Relaxed structures: R-3m RbLuS2(10-14) on P63/m LaBr3(10-10)

2 cells of RbLuS2(10-14) on 2 of LaBr3(10-10), with [1-210] along [1-210]; the film is strained by +1.9% and +1.0% in the plane and −0.3% along its normal. The learned potential PET-MAD placed the film on the substrate, for up to three pairs of terminations. DFT then relaxed up to 6 Å on each side of the interface, with the rest of the substrate held and the rest of the film rigid, and the same atoms of each slab alone.

The interface (36 Br, 12 La, 14 Lu, 14 Rb and 28 S atoms), relaxed in r2SCAN+rVV10:
104
Lattice="0 7.973 0 -9.0303 0 0 0 0 53.76" pbc="T T F"
Br -7.9 4.936 6.98
Br -3.385 4.936 6.98
Br -7.9 1.825 8.447
Br -3.385 1.825 8.447
La -5.64 4.005 8.762
La -1.125 4.005 8.762
Br -5.64 7.08 9.056
Br -1.125 7.08 9.056
Br -7.902 4.815 10.718
Br -3.386 4.815 10.718
La -7.902 7.946 10.996
La -3.387 7.946 10.996
Br -5.645 2.066 11.236
Br -1.13 2.066 11.236
Br -5.644 6.712 12.704
Br -1.129 6.712 12.704
Br -7.902 1.261 13.895
Br -3.386 1.261 13.895
Br -7.902 5.865 15.362
Br -3.386 5.865 15.362
La -5.644 0 15.601
La -1.129 0 15.601
Br -5.644 3.139 15.957
Br -1.129 3.139 15.957
Br -7.902 0.847 17.547
Br -3.386 0.847 17.547
La -7.902 3.987 17.903
La -3.386 3.987 17.903
Br -5.644 6.095 18.142
Br -1.129 6.095 18.142
Br -5.644 2.725 19.609
Br -1.129 2.725 19.609
Br -7.902 5.248 20.8
Br -3.386 5.248 20.8
Br -7.885 1.889 22.186
Br -3.415 1.92 22.467
La -5.606 4.006 22.51
La -1.173 4.022 22.492
Br -1.243 7.143 22.766
Br -5.508 7.143 22.861
Br -7.903 4.767 24.326
Br -3.395 4.834 24.52
La -7.914 7.885 24.459
Br -1.035 2.073 25.149
La -3.448 0.022 25.324
Br -5.808 2.077 25.323
Br -0.916 6.668 26.245
Br -5.904 6.578 26.392
S -3.478 0.693 28.209
Rb -0.537 2.802 28.402
S -3.389 4.683 28.814
Lu -5.122 2.737 29.133
Lu -5.141 6.637 29.109
S -6.94 0.739 29.283
S -6.954 4.66 29.283
Rb -0.568 6.69 29.25
S -5.031 2.681 31.729
S -5.049 6.711 31.734
Rb -2.327 0.748 31.809
Lu -6.91 0.721 31.93
Rb -2.365 4.676 31.914
Lu -6.909 4.687 31.952
S -8.73 2.713 32.146
S -8.71 6.687 32.212
S -6.837 0.701 34.627
S -6.837 4.687 34.627
Lu -8.687 2.717 34.856
Rb -4.172 2.719 34.858
Lu -8.687 6.704 34.856
Rb -4.172 6.706 34.858
S -1.505 0.749 35.089
S -1.505 4.736 35.089
S -8.629 2.694 37.55
S -8.629 6.681 37.55
Rb -5.964 0.726 37.782
Lu -1.449 0.724 37.779
Rb -5.964 4.712 37.782
Lu -1.449 4.71 37.779
S -3.297 2.743 38.012
S -3.297 6.729 38.012
S -1.391 0.701 40.474
S -1.391 4.687 40.474
Rb -7.756 2.719 40.705
Lu -3.241 2.717 40.703
Rb -7.756 6.706 40.705
Lu -3.241 6.704 40.703
S -5.089 0.749 40.936
S -5.089 4.736 40.936
S -3.19 2.727 43.436
S -3.19 6.714 43.436
Lu -5.006 0.733 43.643
Lu -5.006 4.719 43.643
Rb -0.575 0.735 43.65
S -6.887 2.728 43.737
Rb -0.575 4.722 43.65
S -6.887 6.714 43.737
S -5.111 0.735 46.336
Lu -6.996 2.727 46.299
S -5.111 4.721 46.336
Lu -6.996 6.714 46.299
S -8.682 0.733 46.748
S -8.682 4.72 46.748
Rb -2.43 2.727 46.791
Rb -2.43 6.714 46.791

The strained slab of R-3m RbLuS2(10-14) alone (14 Lu, 14 Rb and 28 S atoms), relaxed in r2SCAN+rVV10:
56
Lattice="0 7.973 0 -9.0303 0 0 0 0 32" pbc="T T F"
S -3.276 0.715 7.045
Rb -0.48 2.709 6.978
S -3.277 4.701 7.043
Rb -0.48 6.695 6.978
S -6.823 0.714 7.457
Lu -4.96 2.708 7.495
S -6.823 4.701 7.458
Lu -4.96 6.695 7.495
S -5.06 2.708 10.049
S -5.06 6.694 10.049
Rb -2.334 0.716 10.149
Rb -2.331 4.701 10.144
Lu -6.929 0.714 10.153
Lu -6.929 4.701 10.153
S -8.732 2.709 10.353
S -8.732 6.696 10.353
S -6.848 0.703 12.85
S -6.848 4.689 12.85
Lu -8.698 2.719 13.079
Rb -4.183 2.721 13.081
Lu -8.698 6.705 13.079
Rb -4.183 6.708 13.081
S -1.516 0.751 13.312
S -1.516 4.738 13.312
S -8.64 2.696 15.773
S -8.64 6.682 15.773
Rb -5.975 0.728 16.004
Lu -1.46 0.726 16.002
Rb -5.975 4.714 16.004
Lu -1.46 4.712 16.002
S -3.308 2.744 16.235
S -3.308 6.731 16.235
S -1.403 0.703 18.696
S -1.403 4.689 18.696
Rb -7.768 2.721 18.928
Lu -3.253 2.719 18.926
Rb -7.768 6.708 18.928
Lu -3.253 6.705 18.926
S -5.101 0.751 19.159
S -5.101 4.738 19.159
S -3.202 2.729 21.659
S -3.202 6.716 21.659
Lu -5.018 0.735 21.866
Rb -0.586 0.737 21.873
Lu -5.018 4.721 21.866
Rb -0.586 4.724 21.873
S -6.898 2.729 21.959
S -6.898 6.716 21.959
Lu -7.007 2.729 24.521
Lu -7.007 6.716 24.521
S -5.122 0.737 24.559
S -5.122 4.723 24.559
S -8.694 0.735 24.971
Rb -2.442 2.729 25.014
S -8.694 4.722 24.971
Rb -2.442 6.716 25.014
